Relaxed surfaces of La5Ir2O12 (C2/m)

Miller indices refer to the conventional cell with roughly a = 12.9 Å, b = 6.3 Å, c = 7.7 Å, beta = 107.1°. A slab's termination, or an adsorbate's site, needn't be the most stable one. Unless it was free, the lattice is the bulk crystal's, which may come from another functional.

A (401) slab (16 Ir, 40 La and 96 O atoms), relaxed in r2SCAN:
152
Lattice="12.3996 0 0 -3.0937 18.3003 0 0 0 25.9682" pbc="T T F"
La -0.018 13.41 8.204
La 6.182 13.41 8.204
O 1.736 5.598 8.397
O 4.4 5.6 8.398
O 7.935 5.598 8.397
O 10.6 5.6 8.398
O 1.363 11.741 8.442
O 7.563 11.741 8.441
O -1.401 11.741 8.456
O 4.798 11.741 8.456
O -1.586 17.639 8.634
O 1.55 17.637 8.634
O 4.613 17.639 8.634
O 7.749 17.637 8.633
Ir 3.067 6.874 8.759
Ir 9.267 6.874 8.758
La 3.084 15.857 8.966
La 9.284 15.857 8.966
La 3.069 3.716 9.211
La 9.269 3.716 9.211
La -0.024 10.022 9.347
La 6.176 10.022 9.347
O 1.65 8.05 9.397
O 4.481 8.054 9.394
O 7.85 8.05 9.397
O 10.681 8.054 9.393
O -1.557 14.326 9.755
O 1.521 14.323 9.752
O 4.643 14.326 9.756
O 7.721 14.323 9.752
O -0.025 1.343 9.897
O 3.075 1.323 9.874
O 6.175 1.343 9.897
O 9.275 1.323 9.874
La 3.077 12.24 9.969
La 9.277 12.24 9.97
Ir 1.549 0.135 10.298
Ir 4.602 0.134 10.297
Ir 7.748 0.135 10.298
Ir 10.802 0.134 10.297
La -0.032 6.176 10.263
La 6.168 6.176 10.263
O 1.546 4.279 10.823
O 4.595 4.277 10.823
O 7.746 4.279 10.823
O 10.795 4.277 10.823
O 3.081 17.207 10.824
O 9.281 17.207 10.824
O -0.019 17.262 10.886
O 6.181 17.262 10.886
O -1.614 10.498 11.038
O 1.561 10.53 11.021
O 4.586 10.498 11.038
O 7.761 10.531 11.021
La 3.066 8.625 11.405
La 9.266 8.625 11.405
La -0.013 14.918 11.785
La 6.187 14.918 11.784
La -0.027 2.797 11.943
La 6.173 2.797 11.943
O 1.45 0.816 12.144
O 4.7 0.816 12.143
O 7.65 0.816 12.144
O 10.9 0.816 12.143
O 1.468 6.961 12.274
O 4.674 6.96 12.269
O 7.668 6.961 12.274
O 10.873 6.96 12.269
O -0.046 12.456 12.428
O 3.035 12.461 12.416
O 6.154 12.457 12.428
O 9.234 12.461 12.416
La 3.071 5.138 12.518
La 9.271 5.138 12.518
Ir 1.494 11.235 12.904
Ir 7.694 11.235 12.904
Ir -1.539 11.263 12.893
Ir 4.661 11.263 12.893
La 3.084 17.359 13.278
La 9.284 17.359 13.278
O 0.001 10.041 13.369
O 3.121 10.037 13.381
O 6.201 10.041 13.369
O 9.321 10.037 13.381
O -1.512 15.537 13.523
O 1.482 15.538 13.527
O 4.688 15.537 13.522
O 7.682 15.538 13.528
O 1.599 3.382 13.653
O 4.549 3.382 13.653
O 7.799 3.381 13.653
O 10.749 3.382 13.654
La 3.076 1.4 13.854
La 9.276 1.4 13.854
La -0.032 7.58 14.012
La 6.168 7.579 14.012
La 3.089 13.872 14.391
La 9.289 13.872 14.391
O -1.605 11.967 14.776
O 1.569 11.999 14.759
O 4.595 11.967 14.776
O 7.769 12 14.759
O -0.026 5.236 14.911
O 6.174 5.236 14.911
O 3.074 5.291 14.972
O 9.274 5.29 14.972
O -1.59 18.218 14.973
O 1.56 18.22 14.974
O 4.61 18.218 14.973
O 7.76 18.22 14.974
Ir 1.501 4.062 15.499
Ir 4.647 4.063 15.5
Ir 7.701 4.062 15.499
Ir 10.847 4.063 15.5
La -0.012 16.321 15.534
La 6.188 16.321 15.534
La 3.078 10.257 15.827
La 9.278 10.257 15.827
O -0.026 2.874 15.922
O 3.074 2.855 15.9
O 6.174 2.874 15.922
O 9.274 2.855 15.9
O 1.513 8.172 16.041
O 4.635 8.174 16.045
O 7.713 8.172 16.041
O 10.835 8.174 16.044
O -1.694 14.447 16.4
O 1.674 14.444 16.403
O 4.506 14.447 16.4
O 7.875 14.444 16.403
La -0.02 12.476 16.45
La 6.18 12.476 16.45
La -0.02 0.481 16.586
La 6.18 0.481 16.586
La 3.072 6.64 16.831
La 9.271 6.64 16.831
Ir 3.088 15.624 17.038
Ir 9.288 15.624 17.038
O 1.542 4.859 17.163
O 4.606 4.86 17.163
O 7.742 4.859 17.163
O 10.806 4.86 17.163
O 1.357 10.757 17.341
O 7.557 10.757 17.341
O -1.408 10.756 17.355
O 4.792 10.756 17.355
O -1.78 16.9 17.4
O 1.755 16.898 17.399
O 4.42 16.9 17.4
O 7.955 16.898 17.399
La -0.026 9.088 17.593
La 6.174 9.088 17.593

A (11-1) slab (8 Ir, 20 La and 48 O atoms), relaxed in r2SCAN:
76
Lattice="7.1511 0 0 2.4359 8.6602 0 0 0 33.2296" pbc="T T F"
O 6.418 1.884 7.868
O 3.69 2.718 8.021
La 2.224 4.684 8.001
O 8.676 6.829 8.177
Ir 5.491 3.334 8.405
O 4.494 5.216 8.733
O 7.181 4.403 8.76
La 6.353 6.902 8.82
O 4.722 8.537 8.973
La 2.459 8.635 9.421
La 3.24 1.634 10.198
O 5.097 3.429 10.348
O 2.471 4.134 10.285
O 7.308 8.449 10.344
Ir 4.127 5.107 10.729
O 0.956 1.653 11.032
O 5.87 5.961 11.016
O 3.127 6.746 11.137
La 7.402 3.956 11.23
La 6.675 7.681 12.557
O 3.504 1.341 12.697
O 3.798 4.895 12.666
O 8.214 5.669 12.766
Ir 2.791 6.555 13.059
La 1.198 1.245 13.443
O 6.753 3.128 13.437
O 4.44 7.522 13.522
O 8.906 8.257 13.466
La 4.461 2.967 14.233
O 2.17 2.808 15.048
La 7.738 4.689 15.028
O 6.942 7.09 15.008
O 2.46 6.357 15.06
Ir 8.579 8.06 15.454
O 0.716 0.274 15.749
O 5.144 1.067 15.832
O 5.425 4.609 15.779
La 4.701 6.942 15.955
La 1.541 1.98 17.274
O 8.25 7.854 17.397
O 7.968 4.312 17.451
O 5.527 8.648 17.48
Ir 4.814 0.861 17.775
O 6.451 1.831 18.221
O 3.783 2.564 18.169
La 5.655 4.232 18.201
O 4.072 6.114 18.181
La 1.781 5.955 18.997
O 1.802 1.399 19.707
O 4.487 0.664 19.763
O 6.64 5.794 19.792
La 5.043 7.676 19.786
Ir 3.451 2.366 20.17
O 5.179 3.252 20.463
O 2.738 7.58 20.533
O 2.445 4.026 20.564
La 6.718 1.241 20.672
La 5.991 4.966 22
O 3.115 2.175 22.093
O 7.524 2.961 22.213
O 5.286 7.269 22.197
Ir 2.115 3.814 22.5
O 6.086 0.473 22.885
O 3.771 4.787 22.944
O 8.297 5.492 22.88
La 3.002 7.288 23.032
La 3.783 0.286 23.81
O 1.52 0.385 24.257
La 7.04 2.019 24.41
O 1.749 3.705 24.495
O 6.211 4.519 24.469
Ir 7.902 5.587 24.824
O 4.718 2.093 25.053
La 4.019 4.238 25.229
O 2.554 6.203 25.207
O 6.976 7.038 25.362

A (001) slab (8 Ir, 20 La and 48 O atoms, net moment 2 μB), relaxed in r2SCAN with the first 32 atoms held:
76
Lattice="7.1511 0 0 -1.7778 11.1749 0 0 0 28.9106" pbc="T T F"
La 3.876 1.575 11.671
La -0.589 7.163 11.671
O 6.189 2.167 12.146
O 0.393 4.987 12.146
O 1.724 7.754 12.146
O 3.08 10.574 12.146
La 0 0 12.715
La 2.687 5.587 12.715
O 2.293 0.601 13.284
O 3.649 3.421 13.284
O 4.98 6.188 13.284
O -0.815 9.008 13.284
La 5.962 4.012 13.759
La 1.498 9.599 13.759
O 6.469 0.33 15.173
La 2.923 2.035 15.174
O 0.682 3.113 15.152
O 2.004 5.917 15.173
La 5.609 7.622 15.174
O 3.369 8.701 15.152
O 5.155 2.768 15.802
O -0.72 5.419 15.799
O 0.691 8.355 15.802
O 1.966 11.007 15.799
Ir 6.799 1.866 16.381
Ir 1.01 4.7 16.381
Ir 2.334 7.453 16.381
Ir 3.697 10.288 16.381
O 1.378 1.147 16.962
O 2.654 3.798 16.96
O 4.065 6.734 16.962
O 5.341 9.385 16.96
O 2.79 2.095 7.821
O 5.426 7.709 7.814
O 4.088 4.913 7.887
O -0.394 10.509 7.886
La 5.009 1.009 8.04
La 0.543 6.64 8.05
O 0.023 1.734 8.543
O 1.364 4.489 8.546
O 2.665 7.283 8.58
O 4.017 10.127 8.571
Ir 1.669 0.882 9.003
Ir 3.049 3.727 9.002
Ir 4.381 6.464 8.994
Ir -1.416 9.308 8.995
O 3.433 0.173 9.603
O 4.708 2.78 9.597
O 6.166 5.76 9.603
O 0.247 8.364 9.606
O 4.727 8.044 10.238
La 2.493 9.115 10.242
O 2.026 2.466 10.254
La -0.2 3.541 10.254
O 3.449 5.202 10.266
O -1.026 10.832 10.26
La 4.866 4.534 17.504
La 0.389 10.139 17.507
O 5.783 0.653 17.573
O -0.036 3.481 17.63
O 1.313 6.251 17.589
O 2.636 9.041 17.634
La 1.77 2.586 19.053
La 4.457 8.172 19.066
O 2.777 0.365 19.598
O 4.14 3.184 19.589
O 5.466 5.951 19.596
O -0.334 8.778 19.602
La 5.169 0.95 19.755
La 0.707 6.54 19.761
O 0.203 1.442 20.481
O 1.691 4.523 20.484
O 2.896 7.028 20.493
O 4.372 10.113 20.487
La 3.806 5.045 20.957
La -0.663 10.638 20.962

A (31-1) slab (8 Ir, 20 La and 48 O atoms), relaxed in r2SCAN:
76
Lattice="8.9962 0 0 -2.7896 9.4613 0 0 0 30.3401" pbc="T T F"
O -0.462 6.123 7.986
O 4.902 3.906 8.906
O 0.973 8.211 9.015
La 5.756 1.906 9.222
La 6.556 5.544 9.245
Ir 0.821 6.368 9.287
O 1.202 4.305 9.45
O 7.528 3.336 9.516
O 6.279 7.943 9.693
La -0.89 9.353 10.132
O 3.766 1.645 10.436
O 2.365 6.464 10.548
La 3.315 4.079 10.704
O -0.388 5.676 10.666
Ir -0.065 3.69 10.842
La 4.313 7.824 10.966
O 0.28 1.716 11.092
O 6.552 0.818 11.166
O 5.189 5.63 11.28
O 1.341 4.128 12.214
O -0.107 8.771 12.163
O 7.645 3.216 12.287
Ir 7.975 1.295 12.523
La 0.936 6.522 12.643
La 4.497 0.919 12.675
O 2.74 8.095 12.913
O 5.459 8.754 12.852
O 4.144 3.31 12.956
La 5.988 4.814 13.436
O -1.162 6.379 13.914
O 6.609 0.914 14.002
O 0.268 1.618 13.974
La -1.46 8.813 14.239
La 2.11 3.158 14.305
Ir 4.084 8.377 14.313
O 4.349 6.444 14.595
O 3.121 0.933 14.711
O 1.624 5.587 14.711
O 6.76 4.054 15.629
O 5.467 8.861 15.629
O 2.742 8.004 15.745
La 7.771 1.83 16.035
Ir 3.007 6.071 16.027
La -0.445 5.635 16.1
O 3.271 4.073 16.338
O 0.616 3.37 16.366
O -0.744 8.069 16.426
La 3.893 0.173 16.904
O 5.737 1.677 17.384
O 4.351 6.354 17.427
O 1.632 5.694 17.489
La 5.383 4.068 17.665
La 6.155 7.927 17.697
Ir 1.906 3.692 17.817
O 8.54 0.859 18.126
O 2.236 1.772 18.053
O 7.198 5.677 18.176
O 1.902 8.819 19.06
O 0.604 3.271 19.248
O 3.329 4.169 19.174
La 2.778 6.625 19.373
Ir 0.95 1.298 19.497
La 6.565 0.909 19.636
O -1.517 8.773 19.674
O 4.726 7.984 19.792
O 6.115 3.342 19.904
La -1.014 5.095 20.208
O 0.812 6.506 20.647
O 2.352 1.651 20.824
O 8.678 0.682 20.89
La 4.124 3.081 21.118
Ir 6.27 8.081 21.054
La 0.535 8.904 21.096
O 6.119 6.238 21.325
O 4.979 1.082 21.433
O -1.444 8.327 22.354

A (221) slab (20 Ir, 50 La and 120 O atoms), relaxed in r2SCAN:
190
Lattice="14.304 0 0 -5.7789 16.4862 0 0 0 27.6804" pbc="T T F"
O 0.13 5.619 7.204
O 7.282 5.619 7.204
O 4.556 5.716 7.774
O 11.708 5.717 7.773
O -0.025 11.819 8.032
O 7.127 11.818 8.033
O -2.162 13.769 8.01
O 4.99 13.769 8.01
La 2.233 6.519 8.242
La 9.385 6.519 8.242
La -2.574 16.253 8.503
La 4.578 16.253 8.503
Ir -0.982 5.588 8.651
Ir 6.17 5.588 8.652
O 1.466 8.534 8.71
O 8.618 8.534 8.71
O 1.085 0.471 8.759
O 8.237 0.471 8.76
Ir -0.462 13.375 8.885
Ir 6.69 13.375 8.885
La -0.647 9.653 9.017
La 6.505 9.652 9.017
O -2.832 10.365 9.349
O 4.32 10.364 9.349
O 3.423 1.887 9.384
O 10.575 1.887 9.384
La 1.214 2.69 9.541
La 8.367 2.69 9.541
La -3.593 12.584 9.541
La 3.559 12.584 9.541
O 0.78 5.185 9.629
O 7.932 5.185 9.629
O -1.277 7.164 9.742
O 5.875 7.164 9.742
O -0.666 15.363 9.692
O 6.486 15.363 9.692
O 1.312 13.405 9.846
O 8.464 13.405 9.846
O 5.211 4.9 10.386
O 12.363 4.9 10.386
O 3.102 6.831 10.382
O 10.254 6.831 10.382
O -3.372 14.986 10.359
O 3.78 14.986 10.359
O -1.4 13.161 10.612
O 5.752 13.161 10.612
La 1.538 15.866 10.642
La 8.69 15.866 10.642
La 2.674 9.296 10.688
La 9.826 9.296 10.688
O -0.371 1.806 11.04
O 6.782 1.807 11.04
O 0.31 10.036 11.036
O 7.462 10.036 11.036
La 4.48 2.639 11.332
La 11.632 2.639 11.332
Ir -2.304 6.608 11.313
Ir 4.848 6.608 11.313
Ir -1.686 14.937 11.426
Ir 5.466 14.937 11.426
O 2.141 3.346 11.598
O 9.293 3.346 11.598
O 2.85 11.608 11.662
O 10.002 11.608 11.662
La 1.53 5.676 11.984
La 8.682 5.676 11.984
La 0.57 12.307 11.985
La 7.722 12.307 11.985
O 3.783 0.216 12.228
O 10.935 0.216 12.228
O -2.649 8.433 12.166
O 4.503 8.433 12.167
O 0.062 14.721 12.332
O 7.214 14.721 12.332
O -0.669 6.533 12.404
O 6.483 6.533 12.404
O 1.831 8.052 12.744
O 8.983 8.051 12.744
O -4.727 16.388 12.935
O 2.425 16.388 12.934
O 3.777 6.096 12.981
O 10.929 6.096 12.981
La -0.415 8.943 13.148
La 6.737 8.943 13.148
O -2.681 14.439 13.087
O 4.471 14.439 13.087
La 0.579 2.347 13.249
La 7.731 2.347 13.249
O -1.051 11.286 13.542
O 6.101 11.286 13.542
O 5.427 3.039 13.56
O 12.579 3.039 13.56
Ir 3.463 7.925 13.828
Ir 10.615 7.925 13.828
La -3.346 12.073 13.84
La 3.806 12.073 13.84
Ir -3.002 16.221 13.853
Ir 4.15 16.221 13.853
O 0.813 4.621 14.121
O 7.965 4.621 14.121
O 1.512 12.861 14.138
O 8.664 12.861 14.138
La -1.491 5.314 14.431
La 5.661 5.314 14.431
La 0.876 15.204 14.532
La 8.028 15.204 14.532
O 3.142 9.708 14.593
O 10.294 9.708 14.593
O 2.463 1.564 14.699
O 9.615 1.564 14.699
O -1.964 7.758 14.746
O 5.188 7.758 14.746
O -1.37 16.095 14.936
O 5.782 16.095 14.936
O -0.243 1.127 15.276
O 6.909 1.127 15.276
O 0.399 9.426 15.348
O 7.551 9.426 15.348
O 2.457 7.444 15.452
O 9.609 7.444 15.452
O -4.042 15.714 15.514
O 3.11 15.714 15.514
La 4.71 1.984 15.696
La 11.862 1.984 15.696
La -0.11 11.84 15.695
La 7.042 11.84 15.695
O -2.389 12.538 16.019
O 4.763 12.538 16.019
O 4.099 4.315 16.082
O 11.251 4.314 16.082
La 1.76 5.021 16.349
La 8.912 5.021 16.349
Ir 2.147 9.21 16.255
Ir 9.299 9.21 16.255
Ir 1.392 1.052 16.367
Ir 8.544 1.052 16.367
O -0.542 5.854 16.641
O 6.61 5.854 16.641
O 0.15 14.111 16.644
O 7.302 14.111 16.644
La -1.078 8.28 17.038
La 6.074 8.28 17.038
La -2.213 14.85 16.992
La 4.939 14.85 16.992
O 1.861 10.985 17.069
O 9.013 10.985 17.069
O 3.138 0.829 17.298
O 10.29 0.829 17.298
O 1.029 2.761 17.295
O 8.18 2.761 17.294
O 3.833 9.16 17.321
O 10.985 9.16 17.321
O -0.851 10.741 17.835
O 6.301 10.741 17.835
O 0.365 0.497 17.939
O 7.517 0.497 17.939
O 1.127 8.784 17.988
O 8.279 8.784 17.988
O 5.46 2.475 18.051
O 12.612 2.475 18.051
La 5.025 4.97 18.139
La 12.177 4.97 18.139
La -3.098 11.562 18.139
La 4.054 11.562 18.139
O 2.817 5.773 18.297
O 9.969 5.773 18.297
O -3.859 13.782 18.332
O 3.293 13.782 18.332
La 1.108 14.494 18.664
La 8.26 14.494 18.664
Ir 0.923 10.771 18.795
Ir 8.075 10.771 18.795
O -1.997 7.19 18.921
O 5.155 7.189 18.921
Ir 0.07 2.072 19.029
Ir 7.222 2.072 19.029
O -1.005 15.612 18.97
O 6.147 15.612 18.971
La 3.035 7.894 19.178
La 10.187 7.894 19.178
La 4.007 1.142 19.438
La 11.159 1.142 19.438
O 0.486 12.328 19.648
O 7.638 12.328 19.648
O 2.623 10.377 19.671
O 9.775 10.377 19.671
O 1.684 1.943 19.907
O 8.835 1.944 19.907
O 6.11 2.041 20.476
O 13.262 2.042 20.477

A (110) slab (8 Ir, 20 La and 48 O atoms), relaxed in r2SCAN:
76
Lattice="8.9962 0 0 -0.8533 11.7599 0 0 0 26.7175" pbc="T T F"
O 7.683 5.781 7.782
O 4.613 9.488 7.772
La 5.939 7.471 8.129
O 7.826 11.457 8.308
O 6.562 3.205 8.377
O 1.925 8.878 8.398
O 4.281 6.11 8.534
Ir 7.806 4.496 9.091
Ir 3.427 9.857 9.114
La 7.307 0.943 9.41
La 2.208 6.778 9.506
La -0.145 9.998 9.513
La 4.574 3.923 9.559
O 0.325 5.452 10.011
O 7.001 8.299 9.965
O 4.638 11.172 10.009
O 2.978 2.484 10.233
O 8.306 2.942 10.506
O 1.991 10.605 10.544
O 3.524 8.637 10.645
O 6.66 4.826 10.656
O 5.721 2.282 11.061
O 3.18 5.263 11.123
O 0.849 8.129 11.062
O 7.475 11.16 11.182
La 3.866 0.83 11.618
La 1.448 3.608 11.622
La 7.985 6.748 11.694
La 5.673 9.62 11.676
Ir 7.013 3.402 11.992
Ir 2.185 9.214 12
O 1.851 1.511 12.85
O 8.39 4.558 12.783
O 5.893 7.415 12.802
O 3.568 10.38 12.779
O 7.364 1.983 13.33
La 4.017 5.862 13.319
O 0.816 9.79 13.318
La 0.051 0.015 13.4
O 5.7 3.893 13.389
O 2.399 7.847 13.401
O 4.674 1.319 13.936
O 2.217 4.366 13.87
O -0.353 7.256 13.94
O 6.318 10.222 13.917
Ir 6.051 2.475 14.727
Ir 1.03 8.423 14.719
La 6.538 8.017 15.043
La 4.226 10.889 15.025
La 2.62 2.269 15.098
La 0.201 5.047 15.101
O 4.736 6.477 15.538
O 0.888 0.614 15.596
O 7.343 3.595 15.659
O 2.366 9.507 15.657
O 6.404 1.051 16.064
O -0.309 9 16.074
O 4.758 2.934 16.213
O 1.224 7.032 16.175
O 1.09 3.393 16.486
O 3.744 0.424 16.708
O 7.572 6.464 16.71
O 5.21 9.337 16.754
La 8.49 1.954 17.16
La 3.36 7.638 17.206
La 1.007 10.858 17.214
La 5.757 4.934 17.309
Ir 5.259 1.38 17.629
Ir -0.212 7.779 17.605
O 7.93 11.527 18.185
O 6.502 2.672 18.343
O 1.29 8.759 18.32
O 4.385 6.18 18.411
La 6.272 10.165 18.591
O 5.382 0.095 18.937
O 7.598 8.147 18.948

A (131) slab (12 Ir, 30 La and 72 O atoms), relaxed in r2SCAN:
114
Lattice="8.9962 0 0 1.0831 16.7885 0 0 0 27.4753" pbc="T T F"
O 6.975 1.661 7.534
O 5.802 9.324 8.124
La 1.591 14.09 8.075
O 4.4 2.918 8.322
O 2.509 7.203 8.273
O 3.615 15.171 8.585
Ir 6.2 2.538 8.771
O 9.103 12.655 8.931
La 4.517 10.817 8.977
La 3.604 0.548 9.088
O 8.805 6.804 9.065
O 9.278 15.471 9.06
La 3.854 5.311 9.188
O 5.442 13.025 9.203
Ir 1.319 7.998 9.395
O 2.811 12.722 9.634
La 6.753 8.149 9.689
O 6.044 4.197 9.808
O 2.544 9.576 9.812
La 7.49 14.04 9.952
O 1.806 1.2 10.062
O 2.19 4.434 10.216
Ir 4.097 14.086 10.202
O 7.537 2.224 10.264
O 8.843 9.192 10.464
O 5.43 15.455 10.544
O 4.876 6.818 10.723
La 0.941 11.399 10.709
La 8.861 0.141 10.83
La 9.024 5.159 10.756
O 5.382 9.869 10.918
O 4.536 1.496 11.033
O 1.354 7.362 11.257
Ir 5.985 2.942 11.381
O 2.732 14.958 11.371
O 7.91 12.458 11.677
La 2.478 2.666 11.834
O 7.717 7.041 11.806
O 8.157 15.531 11.773
La 3.53 8.571 11.868
O 4.458 13.153 11.933
O 7.304 4.234 12.109
Ir 9.032 8.38 12.312
O 4.566 3.83 12.599
O 1.418 9.732 12.631
O 1.766 12.676 12.686
La 6.204 16.582 12.663
O 0.705 1.338 12.819
La 6.076 11.23 12.794
O 1.056 4.357 12.914
La 5.818 5.961 12.892
Ir 3.081 14.028 13.087
O 6.196 1.964 13.176
O 7.677 9.361 13.378
La 8.61 13.903 13.53
O 4.355 15.378 13.641
O 3.735 6.969 13.736
O 4.211 9.961 13.739
O 3.591 1.552 13.834
La 8.332 3.027 13.945
O 9.265 7.568 14.097
O 1.75 14.966 14.299
Ir 4.865 2.902 14.388
La 2.128 10.968 14.583
O 6.89 12.572 14.561
La 1.871 5.699 14.681
O 7.241 15.591 14.655
La 1.742 0.347 14.812
O 6.18 4.253 14.789
O 6.528 7.197 14.844
O 3.38 13.099 14.876
Ir 7.91 8.55 15.163
O 9.638 12.695 15.366
O 3.488 3.776 15.542
La 4.416 8.358 15.607
La 5.468 14.264 15.641
O 8.785 1.398 15.702
O 9.226 9.888 15.669
O 9.032 4.471 15.798
O 5.214 1.971 16.103
Ir 1.961 13.987 16.094
O 6.592 9.567 16.218
O 3.411 15.434 16.442
La 6.998 0 16.645
O 2.564 7.06 16.557
La 7.918 11.77 16.719
La 7.005 5.531 16.766
O 3.07 10.112 16.751
O 2.516 1.474 16.931
O 8.1 7.737 17.01
O 9.406 14.706 17.211
Ir 3.849 2.844 17.273
O 5.756 12.495 17.259
O 6.14 15.729 17.413
La 0.456 2.889 17.523
O 5.403 7.353 17.662
O 1.902 12.732 17.667
O 5.135 4.207 17.841
La 1.193 8.78 17.786
Ir 6.627 8.932 18.08
O 2.504 3.904 18.272
La 4.092 11.618 18.287
O 7.664 1.458 18.415
O 8.137 10.125 18.41
La 4.342 16.382 18.387
O 7.839 4.275 18.544
La 3.429 6.113 18.498
Ir 1.746 14.392 18.704
O 4.331 1.758 18.89
O 5.437 9.726 19.202
O 3.546 14.011 19.153
La 6.355 2.839 19.4
O 2.144 7.605 19.351
O 9.967 15.268 19.942

A (40-3) slab (20 Ir, 50 La and 120 O atoms, net moment 0.3 μB), relaxed in r2SCAN:
190
Lattice="12.3996 0 0 -3.0975 20.8555 0 0 0 28.0013" pbc="T T F"
La 3.059 0.326 7.949
La 9.349 0.325 7.948
O 9.306 17.322 8.294
O 3.105 17.433 8.335
O 0.03 17.385 8.391
O 6.183 17.384 8.388
O -1.588 19.688 8.525
O 7.801 19.687 8.523
O 1.534 19.82 8.706
O 4.675 19.819 8.701
La 6.209 3.496 8.795
La 9.301 14.954 8.95
La 3.108 15.006 8.97
O 4.722 1.943 9.06
O 7.689 1.938 9.059
O 1.794 1.505 9.216
O 10.615 1.502 9.215
Ir -1.523 17.973 9.394
Ir 1.525 17.999 9.437
Ir 4.686 18 9.433
Ir 7.735 17.973 9.392
O -1.687 13.394 9.826
O 1.704 13.421 9.823
O 4.509 13.42 9.828
O 7.897 13.392 9.836
La 0.004 0.173 10.086
La 6.205 0.123 10.168
La 0.009 8.619 10.277
La 6.203 8.646 10.277
O -1.652 16.235 10.345
O 7.861 16.236 10.348
O 1.662 16.247 10.367
O 4.551 16.25 10.365
O 9.305 18.576 10.547
O 6.197 4.744 10.605
O 9.314 4.783 10.637
O -0.036 18.554 10.59
O 3.107 18.586 10.612
O 6.247 18.555 10.586
O 0.012 4.796 10.72
O 3.095 4.789 10.652
La 9.308 11.848 10.829
La 3.106 11.865 10.82
O 4.682 7.135 10.89
O 7.728 7.134 10.883
O 1.541 7.131 10.966
O 10.871 7.13 10.956
La 0.004 14.588 11.037
La 3.042 2.33 11.064
La 9.368 2.323 11.068
La 6.204 14.591 11.051
O 1.527 9.981 11.375
O 4.683 10.002 11.402
O 7.73 9.995 11.407
O 10.885 9.973 11.38
Ir 1.523 5.361 11.776
Ir 4.651 5.365 11.771
Ir 7.756 5.361 11.757
Ir 10.888 5.358 11.763
O 4.623 0.665 11.922
O 7.78 0.66 11.921
O 1.554 0.664 12.012
O 10.862 0.659 12.012
La 9.306 16.85 12.337
La 3.124 8.346 12.391
La 9.289 8.341 12.392
La 3.107 16.847 12.36
O 4.572 3.581 12.633
O 7.824 3.577 12.613
O 10.772 3.603 12.647
O 1.646 3.608 12.666
La -0.012 19.831 12.83
La 6.226 19.825 12.821
O 0.001 5.902 12.942
O 3.106 5.945 12.939
O 6.208 5.898 12.892
O 9.302 5.942 12.915
O -0.007 12.862 12.851
O 3.094 12.857 12.908
O 6.182 12.872 12.863
O 9.296 12.858 12.912
O -1.468 15.204 13.064
O 1.476 15.206 13.079
O 4.729 15.214 13.07
O 7.689 15.221 13.084
La 0.014 1.941 13.396
La 6.194 1.962 13.371
La 0.004 10.426 13.391
La 6.21 10.442 13.409
O -1.529 18.132 13.746
O 7.746 18.133 13.75
O 1.529 18.134 13.753
O 4.674 18.131 13.757
Ir -1.549 13.466 14.002
Ir 1.56 13.462 13.995
Ir 4.649 13.473 14.01
Ir 7.762 13.467 14
O 1.536 8.804 14.244
O 4.681 8.796 14.253
O 7.742 8.801 14.26
O 10.867 8.805 14.251
La 3.116 4.116 14.632
La 9.294 4.138 14.608
La 0.002 16.497 14.603
La 6.207 16.503 14.603
O -1.468 11.722 14.921
O 1.472 11.727 14.929
O 4.726 11.72 14.923
O 7.69 11.723 14.944
O 0.007 0.137 15.089
O 6.203 0.134 15.064
O 3.101 0.18 15.112
O 9.308 0.178 15.062
O 0.018 14.065 15.145
O 3.108 14.076 15.093
O 6.229 14.07 15.148
O 9.324 14.078 15.094
La -0.014 7.11 15.183
La 6.223 7.103 15.173
O 7.662 2.47 15.338
O 1.486 2.503 15.391
O 4.737 2.497 15.371
O 10.937 2.476 15.357
La 3.102 10.087 15.641
La 3.089 18.588 15.612
La 9.32 18.593 15.612
La 9.307 10.084 15.668
O 7.755 5.413 15.992
O 10.846 5.42 15.992
O 1.528 5.42 16.082
O 4.686 5.413 16.082
Ir 1.553 0.718 16.247
Ir 4.658 0.713 16.232
Ir 7.786 0.717 16.227
Ir 10.82 0.721 16.242
O -1.517 16.942 16.598
O 1.529 16.932 16.603
O 4.683 16.951 16.627
O 7.726 16.961 16.621
La 6.267 3.748 16.939
La -0.059 3.756 16.936
La 0.005 12.348 16.963
La 6.21 12.342 16.956
O 4.671 19.802 17.037
O 7.74 19.805 17.048
O -1.517 19.801 17.122
O 1.53 19.798 17.114
La 3.109 15.071 17.186
La 9.3 15.084 17.173
O 9.297 1.283 17.283
O -0.005 1.296 17.367
O 3.113 1.334 17.398
O 6.214 1.289 17.352
O 3.105 8.348 17.391
O -0.036 8.382 17.415
O 6.248 8.377 17.415
O 9.306 8.358 17.458
O 1.661 10.689 17.637
O 4.55 10.685 17.635
O 7.862 10.696 17.66
O 10.749 10.701 17.657
La 0.008 18.291 17.73
La 6.204 18.312 17.723
La 3.104 5.956 17.835
La 9.304 5.905 17.918
O -1.687 13.543 18.175
O 1.705 13.517 18.178
O 4.509 13.513 18.173
O 7.896 13.538 18.174
Ir 1.525 8.937 18.568
Ir 4.686 8.934 18.567
Ir 7.735 8.959 18.611
Ir 10.876 8.962 18.611
O 7.514 4.573 18.788
O 11.093 4.577 18.789
O 1.62 4.142 18.944
O 4.586 4.135 18.944
La 3.109 11.928 19.032
La 9.305 11.98 19.056
La 3.099 2.583 19.208
O 1.534 7.116 19.299
O 4.675 7.115 19.299
O 7.8 7.244 19.481
O 10.81 7.248 19.479
O 6.181 9.547 19.614
O 0.029 9.552 19.613
O 3.107 9.502 19.667
O 9.305 9.612 19.711
La -0.04 5.754 20.055
La 6.249 5.751 20.055
